Hexagonal KLaPo2 from first principles

KLaPo2 was derived from KLuPo2 (P63/mmc; itself a constructed crystal) by replacing Lu by Sc, then replacing Sc by La.

The geometry is from PBEsol (our DFT code, 600 eV cutoff) under symmetry constraints. Single-point runs followed with PBEsol+SOC (VASP). Values from the hybrid HSE06 (our DFT code) and the machine-learned potential PET-MAD-S 1.6 follow a separate relaxation.

Computing times, on virtual CPUs of a shared AMD EPYC server
Method | k-points | One run
PBEsol (our DFT code) | 9×9×2 | 1.7 min on 1 CPU
PBEsol+SOC (VASP) | 9×9×2 | not given
r2SCAN (our DFT code) | 9×9×2 | 90 s on 1 CPU
HSE06 (our DFT code) | 9×9×2 | 5 min on 16 CPUs
PET-MAD-S 1.6 | n/a | under 1 s on 1 CPU
One run is the wall time to compute the 8-atom cell from scratch, at fixed geometry with those k-points, plus any analysis of its bands, orbitals and charges, which differs between methods.

Spin-orbit coupling splits the 6p bands of Po by 2 eV or more, so the gaps, masses and densities of states of a method without it are rough.

Property | PBEsol | HSE06 | PBEsol+SOC | PET-MAD-S 1.6
Band gap (eV) | 1.34 | 1.95 | 0.70 | n/a
Formation energy (eV/atom) | −1.194 | −1.475 | n/a | −1.541
Volume per atom (Å³) | 40.18 | 41.88 | n/a | 40.39
Bulk modulus (GPa) | 24 | n/a | n/a | 31
Harmonic-mean electron mass (m_e) | 0.534 | 0.504 | 0.501 | n/a
Harmonic-mean hole mass (m_e) | 0.47 | 0.43 | 0.35 | n/a

In PBEsol the gap is indirect; the valence edge is mainly Po p; the conduction edge is mainly La d.

At 0 K, PBEsol finds no imaginary vibration at the zone centre.

The crystal is hexagonal (P63/mmc). Its primitive cell in extended XYZ format, in Å:
8
Lattice="4.7205 0 0 -2.3602 4.0881 0 0 0 16.6563" pbc="T T T"
K 0 2.725 4.164
K 2.36 1.363 12.492
La 0 0 0
La 0 0 8.328
Po 0 2.725 10.154
Po 2.36 1.363 6.502
Po 2.36 1.363 1.826
Po 0 2.725 14.83

K has 6 Po at 3.59 Å; La has 6 Po at 3.28 Å.